Relaxed crystal structures

VP2O7 (C2/c), relaxed in PBE:
{"group": "C2/c", "cell": {"a": 15.492, "b": 4.364, "c": 9.843, "beta": 127.55}, "sites": [["V", "4e", 0, 0.2349, 0.25], ["P", "8f", 0.1708, 0.0052, 0.1555], ["O", "4e", 0, 0.5991, 0.25], ["O", "8f", 0.0916, 0.1476, 0.1757], ["O", "8f", 0.1304, 0.1358, 0.487], ["O", "8f", 0.2401, 0.2447, 0.806]]}

VP2O7 (P21/m), relaxed in PBE:
{"group": "P2_1/m", "cell": {"a": 5.851, "b": 6.383, "c": 6.028, "beta": 109.07}, "sites": [["V", "2e", 0.4992, 0.25, -0.0089], ["P", "2a", 0, 0, 0], ["P", "2e", 0.2847, 0.25, 0.3946], ["O", "4f", 0.2844, -0.029, 0.9775], ["O", "2e", 1.0146, 0.25, 0.9252], ["O", "4f", 0.1292, 0.0503, 0.3029], ["O", "2e", 0.5056, 0.25, 0.304], ["O", "2e", 0.3746, 0.25, 0.6613]]}

VP2O7 (P-1), relaxed in PBE:
{"group": "P-1", "cell": {"a": 7.016, "b": 7.136, "c": 5.115, "alpha": 93.83, "beta": 111.51, "gamma": 121.53}, "sites": [["V", "2i", 0.1808, 0.4278, 0.5338], ["P", "2i", 0.2311, 0.1377, 0.0101], ["P", "2i", 0.6542, 0.2163, 0.8875], ["O", "2i", 0.8132, 0.3287, 0.2392], ["O", "2i", 0.3338, -0.0133, 0.2138], ["O", "2i", 0.8776, 0.744, 0.244], ["O", "2i", 0.4685, 0.3893, 0.2417], ["O", "2i", 0.065, 0.1316, 0.2012], ["O", "2i", 0.6293, 0.8837, 0.2025], ["O", "2i", 0.2418, 0.6064, 0.2588]]}

VP2O7 (P21/m), relaxed in PBE:
{"group": "P2_1/m", "cell": {"a": 6.599, "b": 6.393, "c": 5.284, "beta": 110.6}, "sites": [["V", "2b", 0.5, 0, 0], ["P", "2a", 0, 0, 0], ["P", "2e", 0.3114, 0.25, 0.4081], ["O", "4f", 0.2203, -0.0386, 0.9153], ["O", "2e", 1.003, 0.25, 0.9075], ["O", "4f", 0.172, 0.0489, 0.3398], ["O", "2e", 0.4731, 0.25, 0.2459], ["O", "2e", 0.4411, 0.25, 0.7171]]}

VP2O7 (P-1), relaxed in PBE:
{"group": "P-1", "cell": {"a": 9.545, "b": 9.015, "c": 5.016, "alpha": 102.2, "beta": 99.39, "gamma": 135.19}, "sites": [["V", "2i", 0.2304, 0.0998, 0.0186], ["P", "2i", 0.2336, 0.3641, 0.6147], ["P", "2i", 0.8241, 0.1812, 0.5808], ["O", "2i", 0.4607, 0.6063, 0.6878], ["O", "2i", 0.8912, 0.8156, 0.732], ["O", "2i", 0.2995, 1.0045, 0.758], ["O", "2i", 0.8061, 0.0536, 0.7746], ["O", "2i", 0.2455, 0.2644, 0.8176], ["O", "2i", 0.7615, 0.2869, 0.6583], ["O", "2i", 0.0901, 0.3888, 0.6669]]}

VP2O7 (Ama2), relaxed in PBE:
{"group": "Ama2", "cell": {"a": 6.42, "b": 11.331, "c": 5.742}, "sites": [["V", "4b", 0.25, 0.0091, 0.51], ["P", "4a", 0, 0, 0.0153], ["P", "4b", 0.25, 0.2061, 0.1335], ["O", "4a", 0, 0, 0.3155], ["O", "4a", 0, 0, 0.7197], ["O", "4b", 0.25, 0.9615, 0.0214], ["O", "8c", 0.0526, 0.1506, 0.0175], ["O", "4b", 0.25, 0.1672, 0.3987], ["O", "4b", 0.25, 0.3357, 0.0744]]}

VP2O7 (Cm), relaxed in PBE:
{"group": "Cm", "cell": {"a": 4.752, "b": 18.345, "c": 4.392, "beta": 91.34}, "sites": [["V", "4b", 0.5, 0.1979, 0.5], ["P", "4b", -0.0042, 0.1594, -0.0039], ["P", "2a", 0.2296, 0, 0.9127], ["P", "2a", 0.6207, 0, 0.3958], ["O", "2a", 0.2975, 0, 0.2601], ["O", "2a", 0.5228, 0, 0.7526], ["O", "4b", 0.7527, 0.0705, 0.3194], ["O", "4b", 0.0737, 0.0707, 0.8294], ["O", "4b", 0.2641, 0.1474, 0.2282], ["O", "4b", 0.6902, 0.1514, 0.8022], ["O", "4b", 0.8315, 0.212, 0.2495], ["O", "4b", 0.1476, 0.21, 0.7506]]}
